Relaxed structures: Fm-3m Ni(100) on I-42d SiO2(001)

4 cells of Ni(100) on 1 of SiO2(001), with [01-1] along [100]; the film is strained by −0.4% and −0.4% in the plane and +0.4% along its normal. The learned potential PET-MAD placed the film on the substrate, for up to three pairs of terminations. DFT then relaxed up to 6 Å on each side of the interface, with the rest of the substrate held and the rest of the film rigid, and the same atoms of each slab alone.

The interface (Ni28O20Si10), relaxed in r2SCAN+rVV10:
58
Lattice="4.8856 0 0 0 4.8856 0 0 0 43.2" pbc="T T F"
O 2.179 3.161 7.057
Si 2.685 4.274 7.944
O 4.204 4.529 8.359
O 1.787 0.417 8.803
Si 0.332 0.199 9.482
O 4.628 1.563 10.098
O 0.553 3.999 10.658
Si 0.057 2.606 11.291
O 1.199 1.95 12.222
O 3.629 2.931 12.158
Si 2.443 2.443 13.124
O 2.97 1.221 14.037
O 1.916 3.664 14.037
Si 2.443 0 14.949
O 1.221 0.527 15.861
O 3.664 4.359 15.861
Si 0 0 16.773
O 4.359 1.221 17.686
O 0.527 3.664 17.686
Si 0 2.443 18.598
O 1.218 1.959 19.536
O 3.665 2.946 19.517
Si 2.389 2.607 20.435
O 1.91 3.998 21.109
O 2.752 1.571 21.614
Si 2.572 0.093 22.21
O 4.031 4.44 22.625
O 1.579 0.101 23.513
Si 0.119 4.264 23.916
O 0.445 2.677 24.167
Ni 1.727 0.244 25.641
Ni 1.692 2.645 25.653
Ni 4.055 2.62 25.66
Ni 4.136 0.199 25.802
Ni 0.473 1.433 27.424
Ni 2.884 1.44 27.43
Ni 0.471 3.874 27.419
Ni 2.885 3.866 27.425
Ni 1.675 0.213 29.175
Ni 4.121 0.212 29.164
Ni 1.671 2.659 29.175
Ni 4.115 2.655 29.158
Ni 0.452 1.435 30.909
Ni 2.895 1.435 30.909
Ni 0.452 3.877 30.909
Ni 2.895 3.877 30.909
Ni 1.673 0.213 32.651
Ni 4.116 0.213 32.651
Ni 1.673 2.656 32.651
Ni 4.116 2.656 32.651
Ni 0.452 1.435 34.393
Ni 2.895 1.435 34.393
Ni 0.452 3.877 34.393
Ni 2.895 3.877 34.393
Ni 1.673 0.213 36.136
Ni 4.116 0.213 36.136
Ni 1.673 2.656 36.136
Ni 4.116 2.656 36.136

The strained slab of Fm-3m Ni(100) alone (Ni28), relaxed in r2SCAN+rVV10:
28
Lattice="4.8856 0 0 0 4.8856 0 0 0 24" pbc="T T F"
Ni 1.664 0.214 6.816
Ni 4.107 0.214 6.816
Ni 1.664 2.657 6.816
Ni 4.107 2.657 6.816
Ni 0.443 1.436 8.497
Ni 2.886 1.436 8.497
Ni 0.443 3.878 8.497
Ni 2.886 3.878 8.497
Ni 1.664 0.214 10.257
Ni 4.107 0.214 10.257
Ni 1.664 2.657 10.257
Ni 4.107 2.657 10.257
Ni 0.443 1.436 12
Ni 2.886 1.436 12
Ni 0.443 3.878 12
Ni 2.886 3.878 12
Ni 1.664 0.214 13.742
Ni 4.107 0.214 13.742
Ni 1.664 2.657 13.742
Ni 4.107 2.657 13.742
Ni 0.443 1.436 15.485
Ni 2.886 1.436 15.485
Ni 0.443 3.878 15.485
Ni 2.886 3.878 15.485
Ni 1.664 0.214 17.227
Ni 4.107 0.214 17.227
Ni 1.664 2.657 17.227
Ni 4.107 2.657 17.227
